Relaxed structures: P-3m1 Sc2C(10-10) on Fm-3m TaN(100)

6 cells of Sc2C(10-10) on 11 of TaN(100), with [1-210] along [01-2]; the film is strained by −0.9% and −5.0% in the plane and +1.2% along its normal. The learned potential PET-MAD placed the film on the substrate, for up to three pairs of terminations. DFT then relaxed up to 6 Å on each side of the interface, with the rest of the substrate held and the rest of the film rigid, and the same atoms of each slab alone.

The interface (24 C, 66 N, 48 Sc and 66 Ta atoms), relaxed in r2SCAN+rVV10:
204
Lattice="3.1032 9.3095 0 -9.3095 6.2063 0 0 0 38.4" pbc="T T F"
N -3.381 3.003 7.605
N -0.277 3.003 7.605
N -6.484 6.106 7.605
N -3.381 6.106 7.605
N -0.277 6.106 7.605
N -6.484 9.209 7.605
N -3.381 9.209 7.605
N -0.277 9.209 7.605
N 2.826 9.209 7.605
N -6.484 12.312 7.605
N -3.381 12.312 7.605
Ta -1.831 1.448 7.967
Ta -4.934 4.551 7.967
Ta -1.831 4.551 7.967
Ta 1.272 4.551 7.967
Ta -8.037 7.654 7.967
Ta -4.934 7.654 7.967
Ta -1.831 7.654 7.967
Ta 1.272 7.654 7.967
Ta -4.934 10.757 7.967
Ta -1.831 10.757 7.967
Ta -4.934 13.86 7.967
Ta -3.341 3.025 9.892
Ta -0.238 3.025 9.892
Ta -6.444 6.128 9.892
Ta -3.341 6.128 9.892
Ta -0.238 6.128 9.892
Ta -6.444 9.231 9.892
Ta -3.341 9.231 9.892
Ta -0.238 9.231 9.892
Ta 2.865 9.231 9.892
Ta -6.444 12.334 9.892
Ta -3.341 12.334 9.892
N -1.789 1.476 10.143
N -4.892 4.58 10.143
N -1.789 4.58 10.143
N 1.314 4.58 10.143
N -7.995 7.683 10.143
N -4.892 7.683 10.143
N -1.789 7.683 10.143
N 1.314 7.683 10.143
N -4.892 10.786 10.143
N -1.789 10.786 10.143
N -4.892 13.889 10.143
N -3.404 3.011 12.147
N -0.301 3.011 12.147
N -6.507 6.114 12.147
N -3.404 6.114 12.147
N -0.301 6.114 12.147
N -6.507 9.217 12.147
N -3.404 9.217 12.147
N -0.301 9.217 12.147
N 2.802 9.217 12.147
N -6.507 12.32 12.147
N -3.404 12.32 12.147
Ta -1.844 1.462 12.358
Ta -4.947 4.565 12.358
Ta -1.844 4.565 12.358
Ta 1.259 4.565 12.358
Ta -8.05 7.668 12.358
Ta -4.947 7.668 12.358
Ta -1.844 7.668 12.358
Ta 1.259 7.668 12.358
Ta -4.947 10.771 12.358
Ta -1.844 10.771 12.358
Ta -4.947 13.874 12.358
Ta -3.071 3.194 14.327
Ta 0.05 3.192 14.332
Ta -9.27 6.307 14.336
Ta -6.165 6.331 14.306
Ta -3.042 6.286 14.334
Ta -6.172 9.393 14.336
Ta -3.055 9.397 14.331
Ta 0.05 9.41 14.324
Ta -6.153 12.505 14.307
Ta -3.071 12.503 14.345
Ta 0.025 6.291 14.357
N -1.517 1.658 14.629
N -1.518 4.726 14.633
N -4.638 4.764 14.593
N 1.584 4.751 14.621
N -4.603 7.848 14.602
N 1.59 7.848 14.573
N -4.624 10.948 14.593
N -1.519 10.947 14.609
N -4.618 14.073 14.604
N -7.737 7.853 14.652
N -1.524 7.851 14.654
N -6.157 12.582 16.534
N -0.062 0.058 16.646
N -3.286 3.163 16.571
N 0.052 3.185 16.649
N -3.1 6.194 16.64
N -0.116 6.242 16.636
N -6.189 6.386 16.552
N -6.209 9.341 16.599
N 0.081 9.311 16.558
N -3.204 9.432 16.592
N -3.113 12.391 16.608
Ta 1.492 7.662 16.727
Ta -1.627 1.711 16.819
Ta -1.606 4.57 16.825
Ta -4.83 4.725 16.756
Ta 1.574 4.798 16.823
Ta -4.582 7.799 16.812
Ta -1.638 7.872 16.831
Ta -1.546 10.769 16.806
Ta -4.791 10.977 16.781
Ta -4.574 14.101 16.791
Ta -7.817 7.784 16.859
Ta -3.046 3.212 18.772
Ta -6.286 6.23 18.787
N 1.58 7.846 18.82
Ta -6.265 9.43 18.821
Ta -0.071 9.376 18.78
Ta -6.202 12.372 18.762
N -4.619 4.752 18.884
N -4.697 7.826 18.939
N -4.582 10.844 18.921
Ta 0.048 0.187 18.973
N -1.61 1.601 19.016
N 1.452 4.685 18.991
Ta -0.033 6.234 19.019
Ta -3.022 6.354 18.998
Ta -3.042 9.309 18.974
N -1.573 10.991 18.951
Ta -3.192 12.515 18.97
N -4.794 14.033 18.957
Ta 0.036 3.056 19.071
N -1.513 4.696 19.05
N -7.641 7.838 19.129
N -1.472 7.824 19.097
Sc 1.469 7.929 20.901
Sc -4.768 4.823 20.999
Sc -4.707 7.856 21.024
Sc -1.604 1.597 21.138
C -3.12 9.387 21.142
Sc -7.678 10.845 21.101
Sc -4.712 10.903 21.058
Sc -1.58 10.968 21.091
Sc -4.817 13.946 21.099
C -0.041 0.072 21.197
C 0.045 3.118 21.242
C 0.157 6.25 21.221
C -3.135 6.322 21.179
C -3.163 12.507 21.16
Sc -1.518 4.773 21.313
Sc -1.472 7.846 21.348
Sc -7.721 7.71 21.362
Sc -3.386 3.191 23.367
Sc -3.332 6.353 23.355
Sc 1.809 6.387 23.354
Sc 2.818 9.26 23.439
Sc -3.172 9.564 23.36
Sc -3.23 12.743 23.36
Sc 0.182 3.305 23.5
C -1.862 4.746 23.898
C -7.257 10.635 24.125
C -5.516 13.474 24.085
C -8.157 7.551 24.169
C -1.973 8.01 24.179
C -1.867 11.172 24.162
Sc -6.317 8.498 24.693
Sc -0.301 9.598 24.709
Sc -5.258 11.414 25.118
Sc -7.147 5.428 25.239
Sc -0.886 6.455 25.18
Sc -1.829 3.385 25.585
Sc 0.34 1.205 26.229
Sc 1.374 4.309 26.229
Sc -3.797 5.86 26.229
Sc 2.409 7.412 26.229
Sc -2.763 8.963 26.229
Sc -1.729 12.067 26.229
C -3.146 3.905 27.177
C -2.112 7.008 27.177
C -7.284 8.56 27.177
C -1.078 10.111 27.177
C -6.25 11.663 27.177
C -5.215 14.766 27.177
Sc -2.442 1.922 28.072
Sc -1.408 5.025 28.072
Sc -6.58 6.576 28.072
Sc -0.374 8.128 28.072
Sc -5.546 9.68 28.072
Sc -4.511 12.783 28.072
Sc -4.192 4.219 29.168
Sc -3.158 7.322 29.168
Sc -8.33 8.873 29.168
Sc -2.123 10.425 29.168
Sc -7.295 11.977 29.168
Sc -6.261 15.08 29.168
C -2.422 5.353 30.054
C -7.594 6.904 30.054
C -1.388 8.456 30.054
C -6.56 10.007 30.054
C -0.353 11.559 30.054
C -5.525 13.11 30.054
Sc -1.888 3.441 30.866
Sc -7.06 4.993 30.866
Sc -0.853 6.544 30.866
Sc -6.025 8.096 30.866
Sc 0.181 9.647 30.866
Sc -4.991 11.199 30.866

The slab of Fm-3m TaN(100) alone (66 N and 66 Ta atoms), relaxed in r2SCAN+rVV10:
132
Lattice="3.1032 9.3095 0 -9.3095 6.2063 0 0 0 25.6" pbc="T T F"
N -3.381 3.003 7.027
N -0.277 3.003 7.027
N -6.484 6.106 7.027
N -3.381 6.106 7.027
N -0.277 6.106 7.027
N -6.484 9.209 7.027
N -3.381 9.209 7.027
N -0.277 9.209 7.027
N 2.826 9.209 7.027
N -6.484 12.312 7.027
N -3.381 12.312 7.027
Ta -1.831 1.448 7.388
Ta -4.934 4.551 7.388
Ta -1.831 4.551 7.388
Ta 1.272 4.551 7.388
Ta -8.037 7.654 7.388
Ta -4.934 7.654 7.388
Ta -1.831 7.654 7.388
Ta 1.272 7.654 7.388
Ta -4.934 10.757 7.388
Ta -1.831 10.757 7.388
Ta -4.934 13.86 7.388
Ta -3.341 3.025 9.313
Ta -0.238 3.025 9.313
Ta -6.444 6.128 9.313
Ta -3.341 6.128 9.313
Ta -0.238 6.128 9.313
Ta -6.444 9.231 9.313
Ta -3.341 9.231 9.313
Ta -0.238 9.231 9.313
Ta 2.865 9.231 9.313
Ta -6.444 12.334 9.313
Ta -3.341 12.334 9.313
N -1.789 1.476 9.565
N -4.892 4.58 9.565
N -1.789 4.58 9.565
N 1.314 4.58 9.565
N -7.995 7.683 9.565
N -4.892 7.683 9.565
N -1.789 7.683 9.565
N 1.314 7.683 9.565
N -4.892 10.786 9.565
N -1.789 10.786 9.565
N -4.892 13.889 9.565
N -3.404 3.011 11.568
N -0.301 3.011 11.568
N -6.507 6.114 11.568
N -3.404 6.114 11.568
N -0.301 6.114 11.568
N -6.507 9.217 11.568
N -3.404 9.217 11.568
N -0.301 9.217 11.568
N 2.802 9.217 11.568
N -6.507 12.32 11.568
N -3.404 12.32 11.568
Ta -1.844 1.462 11.78
Ta -4.947 4.565 11.78
Ta -1.844 4.565 11.78
Ta 1.259 4.565 11.78
Ta -8.05 7.668 11.78
Ta -4.947 7.668 11.78
Ta -1.844 7.668 11.78
Ta 1.259 7.668 11.78
Ta -4.947 10.771 11.78
Ta -1.844 10.771 11.78
Ta -4.947 13.874 11.78
Ta 0.016 0.129 13.744
Ta -3.09 3.232 13.743
Ta 0.016 3.226 13.744
Ta -6.194 6.332 13.744
Ta -3.086 6.331 13.745
Ta 0.015 6.335 13.744
Ta -6.19 9.438 13.745
Ta -3.092 9.437 13.744
Ta 0.017 9.433 13.745
Ta -6.193 12.537 13.744
Ta -3.086 12.54 13.745
N -1.546 1.674 14.044
N -4.649 4.777 14.046
N -1.544 4.776 14.044
N 1.557 4.777 14.045
N -7.751 7.88 14.047
N -4.649 7.879 14.043
N -1.547 7.88 14.044
N 1.559 7.879 14.046
N -4.648 10.984 14.048
N -1.545 10.982 14.043
N -4.649 14.085 14.044
N -0.078 0.06 16.016
N -3.177 3.163 16.016
N -0.079 3.167 16.021
N -6.28 6.269 16.021
N -3.186 6.27 16.015
N -0.076 6.265 16.016
N -6.285 9.373 16.017
N -3.177 9.371 16.018
N -0.082 9.372 16.018
N -6.282 12.477 16.022
N -3.184 12.478 16.016
Ta -1.622 1.617 16.244
Ta -4.724 4.721 16.244
Ta -1.628 4.728 16.243
Ta 1.481 4.725 16.245
Ta -7.831 7.828 16.245
Ta -4.728 7.835 16.243
Ta -1.622 7.822 16.243
Ta 1.476 7.828 16.244
Ta -4.725 10.931 16.245
Ta -1.626 10.937 16.242
Ta -4.726 14.04 16.244
Ta -3.031 3.291 18.169
Ta 0.081 3.292 18.172
Ta -9.235 6.399 18.17
Ta -6.135 6.386 18.172
Ta -3.025 6.391 18.168
Ta 0.074 6.399 18.169
Ta -6.13 9.496 18.171
Ta -3.033 9.491 18.17
Ta 0.079 9.498 18.169
Ta -6.129 12.595 18.173
Ta -3.026 12.595 18.17
N -1.491 1.73 18.56
N -4.596 4.828 18.564
N -1.49 4.829 18.559
N -7.696 7.933 18.564
N -4.595 7.929 18.559
N -1.492 7.933 18.56
N 1.614 7.934 18.561
N -7.697 11.038 18.563
N -4.595 11.035 18.567
N -1.491 11.032 18.56
N -4.595 14.137 18.561

The strained slab of P-3m1 Sc2C(10-10) alone (24 C and 48 Sc atoms), relaxed in r2SCAN+rVV10:
72
Lattice="3.1032 9.3095 0 -9.3095 6.2063 0 0 0 24" pbc="T T F"
Sc -0.042 1.157 6.819
Sc 0.992 4.26 6.819
Sc -4.18 5.812 6.819
Sc 2.026 7.363 6.819
Sc -3.146 8.915 6.819
Sc -2.111 12.018 6.819
C -3.656 3.906 7.646
C -2.622 7.009 7.646
C -7.794 8.561 7.646
C -1.588 10.112 7.646
C -6.76 11.664 7.646
C -5.725 14.767 7.646
Sc -1.874 5.028 8.524
Sc -7.046 6.58 8.524
Sc -0.84 8.131 8.524
Sc -6.012 9.683 8.524
Sc 0.195 11.234 8.524
Sc -4.977 12.786 8.524
Sc 0.514 2.672 9.643
Sc -4.658 4.224 9.643
Sc 1.548 5.776 9.643
Sc -3.624 7.327 9.643
Sc 2.582 8.879 9.643
Sc -2.589 10.43 9.643
C -2.926 5.359 10.518
C -8.097 6.911 10.518
C -1.891 8.462 10.518
C -7.063 10.014 10.518
C -0.857 11.565 10.518
C -6.029 13.117 10.518
Sc -2.26 3.4 11.454
Sc -1.225 6.503 11.454
Sc -6.397 8.055 11.454
Sc -0.191 9.606 11.454
Sc -5.363 11.158 11.454
Sc -4.329 14.261 11.454
Sc 0.151 1.043 12.509
Sc 1.186 4.147 12.509
Sc -3.986 5.698 12.509
Sc 2.22 7.25 12.509
Sc -2.952 8.801 12.509
Sc -1.917 11.905 12.509
C -3.335 3.743 13.457
C -2.301 6.846 13.457
C -7.473 8.398 13.457
C -1.266 9.949 13.457
C -6.438 11.501 13.457
C -5.404 14.604 13.457
Sc -2.631 1.76 14.352
Sc -1.597 4.863 14.352
Sc -6.769 6.414 14.352
Sc -0.563 7.966 14.352
Sc -5.734 9.518 14.352
Sc -4.7 12.621 14.352
Sc 0.791 2.505 15.448
Sc -4.381 4.057 15.448
Sc 1.825 5.608 15.448
Sc -3.346 7.16 15.448
Sc 2.86 8.711 15.448
Sc -2.312 10.263 15.448
C -2.611 5.191 16.334
C -7.783 6.742 16.334
C -1.577 8.294 16.334
C -6.748 9.845 16.334
C -0.542 11.397 16.334
C -5.714 12.948 16.334
Sc -2.077 3.279 17.146
Sc -1.042 6.382 17.146
Sc -6.214 7.934 17.146
Sc -0.008 9.485 17.146
Sc -5.18 11.037 17.146
Sc -4.145 14.14 17.146
